Relaxed point defects in Ag2BaMnV2O8 (P-3)

Each is one defect in a periodic cell, named by the atoms that it adds and removes. Nearby atoms may have rearranged, and its site needn't be the most stable one. Unless it was free, the lattice is the bulk crystal's, which may come from another functional.

One O vacancy (Ag16Ba8Mn8O63V16, net moment 40 μB), relaxed in r2SCAN+U:
111
Lattice="5.5575 9.6258 0 0 -19.2516 0 -5.5575 -9.6258 -14.5726" pbc="T T T"
Ba -3.016 -24.255 -14.56
O -2.695 -17.701 -14.502
O -5.362 -12.764 -14.467
O -5.381 -22.497 -14.39
O -2.582 -7.922 -14.439
V -2.827 -17.739 -12.832
V -2.782 -8.134 -12.787
V -0.02 -3.327 -12.818
V -0.015 -12.971 -12.717
O -4.42 -8.628 -12.468
O -1.665 -3.778 -12.482
O -4.453 -18.172 -12.408
O -1.664 -13.371 -12.358
Ag -2.848 -20.962 -12.308
O -2.429 -16.163 -12.259
O -4.469 -14.152 -12.259
Ag -2.847 -11.353 -12.307
O -1.663 -9.34 -12.259
Ag -0.11 -6.53 -12.302
O -1.687 -18.925 -12.248
O -4.526 -23.84 -12.145
O 0.394 -11.411 -12.065
O 0.364 -1.798 -12.093
O -2.44 -6.61 -12.031
Ag -0.149 -16.532 -11.451
Mn 0.013 -0.076 -10.996
Mn -2.766 -24.029 -10.944
Mn -2.795 -14.466 -10.939
Mn 0.004 -9.593 -10.917
O -3.074 -22.174 -9.879
O -3.237 -12.667 -9.777
O -0.498 -7.879 -9.694
O -1.057 -5.087 -9.666
Ag 0.168 -12.634 -9.565
O 1.7 -9.823 -9.608
Ag -2.956 -7.793 -9.633
Ag 0 -3.049 -9.606
O 1.658 -0.269 -9.649
Ag -2.095 -17.44 -9.527
O -1.154 -10.708 -9.486
O 1.666 -5.994 -9.546
O -1.1 -20.159 -9.428
O -1.166 -14.538 -9.44
O 1.688 -15.295 -9.294
V -2.749 -20.661 -9.106
V -2.79 -11.133 -9.118
V 0.025 -6.337 -9.119
V 0.032 -15.676 -8.997
O -0.262 -16.407 -7.529
O 2.629 -11.289 -7.454
O -0.069 -6.354 -7.435
O 2.603 -1.636 -7.448
Ba 0.088 -9.441 -7.308
Ba -2.512 -4.561 -7.257
Ba 2.695 -4.628 -7.284
O -0.136 -12.886 -7.181
O 2.606 -8.08 -7.23
Ba 0.226 0.037 -7.216
O 2.736 1.552 -7.172
O -0.059 -3.173 -7.108
V 2.805 -7.979 -5.566
V 0.001 -12.799 -5.517
V 2.82 1.683 -5.502
V 0.032 -3.128 -5.423
O -1.556 -18.765 -5.067
Ag 0.037 -15.966 -5.121
O 0.481 -11.191 -5.068
O 3.265 -6.363 -5.121
O 3.294 3.297 -5.068
O 1.191 -13.972 -5.025
Ag 2.799 -11.135 -5.015
O -1.571 -9.113 -4.971
Ag 0.053 -6.388 -4.97
O 0.553 -1.544 -4.964
Ag 2.879 -1.527 -4.985
O -1.568 -13.179 -4.88
O 1.258 -8.369 -4.881
O 1.17 -4.334 -4.945
O 1.247 1.298 -4.885
O -1.551 -3.498 -4.836
Mn 0.013 -9.631 -3.651
Mn 2.794 -4.827 -3.65
Mn 0.006 -19.233 -3.642
Mn 2.763 -14.45 -3.637
O 1.539 -6.085 -2.463
O 4.326 -1.281 -2.457
O 1.54 -15.735 -2.428
O 4.32 -10.916 -2.45
Ag 2.706 -8.089 -2.359
O -0.532 -17.716 -2.294
Ag -0.059 -12.899 -2.258
O 1.583 -10.14 -2.317
O 4.358 -5.297 -2.303
Ag -0.049 -3.294 -2.268
O 2.285 -3.253 -2.256
O 1.584 -0.473 -2.263
Ag 2.751 1.537 -2.28
O 4.349 4.311 -2.278
O 2.265 -12.913 -2.247
O -0.476 -8.086 -2.228
V -0.037 -16.12 -1.816
V 2.76 -11.308 -1.809
V -0.01 -6.471 -1.785
V 2.769 -1.656 -1.794
O 0.07 -16.083 -0.153
O 2.887 -11.208 -0.139
O 0.169 -6.371 -0.121
O 2.955 -1.586 -0.127
Ba 5.384 -9.729 -0.04
Ba 2.712 -4.963 -0.004
Ba 5.471 -0.172 -0.003
